Relaxed structures from a DFT study of Cu substituting for Si at the Σ5 (310)[001] symmetric tilt grain boundary in fluorite CoSi2

They can include metastable forms and reference structures, such as a clean host or a free molecule. Learned potentials proposed many of the starting structures, and made any amorphous part.

A bicrystal and its third vector (Co58CuSi115), relaxed in r2SCAN:
174
Lattice="10.6311 0 0.0012 0 8.4046 0.0048 0.0028 0.0141 24.8273" pbc="T T T"
Co 2.725 0.78 0.03
Si 3.654 7.067 0.005
Co 8.015 0.843 0.067
Si 0.059 6.965 0.955
Si 1.295 2.667 1.146
Si 9.298 2.704 1.142
Si 6.721 2.5 1.173
Si 3.933 2.686 1.153
Co 5.466 6.501 1.217
Co 7.83 4.403 1.831
Si 4.04 0.044 1.967
Si 6.632 0.029 1.979
Si 9.234 0.233 1.965
Si 1.42 0.255 1.954
Co 2.626 4.323 1.965
Co 5.313 1.775 2.717
Co 10.605 1.852 2.805
Si 1.356 5.996 2.811
Si 9.258 6.001 2.772
Si 3.969 5.966 2.874
Si 6.681 6.006 3.004
Si 9.232 3.532 3.611
Co 2.656 7.716 3.633
Si 1.34 3.509 3.659
Si 3.984 3.472 3.664
Si 6.609 3.482 3.651
Co 7.999 7.724 3.67
Co 10.596 5.194 4.433
Si 1.316 0.986 4.49
Si 3.998 0.98 4.492
Si 6.62 0.974 4.499
Si 9.3 1.006 4.505
Co 5.303 5.147 4.557
Co 2.666 2.647 5.337
Co 7.938 2.667 5.315
Si 1.321 6.862 5.322
Si 3.979 6.861 5.339
Si 9.296 6.869 5.346
Si 6.634 6.873 5.373
Si 1.332 4.367 6.116
Si 9.275 4.364 6.139
Co 5.303 0.145 6.199
Co 10.62 0.141 6.166
Si 3.974 4.319 6.214
Si 6.638 4.334 6.224
Si 1.321 1.824 7.005
Si 9.277 1.829 7
Co 2.656 6.023 7.026
Co 7.964 6.041 7.034
Si 3.968 1.813 7.058
Si 6.633 1.829 7.059
Co 0.007 3.547 7.78
Si 1.324 7.704 7.816
Co 5.31 3.514 7.928
Si 3.99 7.687 7.882
Si 6.61 7.691 7.9
Si 9.269 7.742 7.85
Co 2.601 0.934 8.748
Si 1.295 5.233 8.682
Si 3.925 5.158 8.728
Si 6.706 5.158 8.723
Si 9.348 5.248 8.665
Co 7.947 0.971 8.766
Si 9.296 2.671 9.387
Si 1.308 2.685 9.45
Si 3.897 2.695 9.499
Co 0.001 7.039 9.549
Co 5.308 6.778 9.649
Si 6.656 2.75 9.657
Si 3.965 0.092 10.352
Si 6.604 0.094 10.387
Co 8.194 4.344 10.401
Co 2.526 4.327 10.471
Si 1.255 0.315 10.585
Si 9.296 0.298 10.569
Co 5.174 1.843 11.149
Si 1.345 6.2 11.118
Si 9.256 6.218 11.123
Co 10.552 2.179 11.17
Si 6.709 5.869 11.19
Si 3.872 6.052 11.186
Co 0.019 4.637 12.028
Si 4.229 3.768 12.243
Co 6.584 3.626 12.252
Si 3.37 1.253 12.394
Si 6.975 1.347 12.423
Si 1.731 3.053 12.432
Si 8.836 3.204 12.436
Co 2.567 7.571 12.493
Co 7.954 7.65 12.454
Cu 10.559 1.591 13.467
Co 5.158 1.901 13.633
Si 1.33 5.73 13.573
Si 6.701 5.744 13.569
Si 9.325 5.778 13.573
Si 3.9 5.932 13.589
Co 2.813 4.038 14.279
Co 7.995 4.107 14.397
Si 9.238 8.239 14.38
Si 1.366 8.269 14.391
Si 3.991 8.387 14.4
Si 6.596 8.375 14.385
Co 5.32 6.65 15.128
Si 1.416 2.416 15.213
Co 0.021 6.619 15.217
Si 9.225 2.42 15.266
Si 6.635 2.471 15.302
Si 3.975 2.432 15.435
Si 1.398 4.925 16.031
Co 2.657 0.704 16.1
Co 7.952 0.712 16.06
Si 9.291 4.946 16.074
Si 4.024 4.954 16.08
Si 6.646 4.961 16.089
Co 0.035 3.246 16.812
Si 1.335 7.437 16.92
Si 6.626 7.449 16.912
Si 4.019 7.456 16.919
Si 9.307 7.457 16.906
Co 5.33 3.295 17
Si 9.312 1.572 17.734
Co 2.688 5.776 17.741
Si 1.332 1.568 17.751
Si 3.999 1.563 17.798
Si 6.649 1.575 17.763
Co 7.968 5.791 17.76
Si 9.313 4.076 18.529
Si 1.341 4.081 18.551
Si 3.986 4.109 18.649
Si 6.662 4.123 18.643
Co 0.009 8.295 18.59
Co 5.329 8.288 18.622
Co 2.651 2.399 19.443
Co 7.988 2.414 19.436
Si 1.349 6.608 19.433
Si 9.31 6.615 19.432
Si 3.994 6.608 19.483
Si 6.665 6.621 19.479
Si 9.31 0.73 20.239
Co 10.621 4.899 20.214
Si 1.356 0.695 20.267
Si 4.012 0.745 20.313
Si 6.648 0.746 20.297
Co 5.319 4.926 20.357
Si 1.279 3.191 21.078
Si 9.335 3.206 21.098
Si 3.927 3.271 21.123
Si 6.701 3.271 21.128
Co 2.674 7.467 21.185
Co 8.035 7.497 21.17
Si 6.75 5.739 21.911
Si 1.319 5.768 21.855
Si 9.341 5.752 21.918
Co 10.632 1.402 21.975
Co 5.321 1.653 22.048
Si 3.951 5.687 22.072
Co 2.456 4.068 22.79
Si 4.032 8.343 22.794
Si 6.66 8.344 22.763
Co 8.084 4.086 22.865
Si 9.357 8.136 22.989
Si 1.356 8.15 22.981
Si 1.411 2.198 23.532
Si 9.252 2.213 23.524
Co 5.452 6.587 23.55
Si 6.736 2.379 23.596
Si 3.939 2.565 23.602
Co 0.08 6.316 23.708
Co 10.611 3.761 24.376
Si 6.38 4.661 24.637
Co 4.044 4.817 24.654
Si 1.802 5.181 24.801
Si 8.875 5.334 24.757
Si 7.249 7.175 24.803
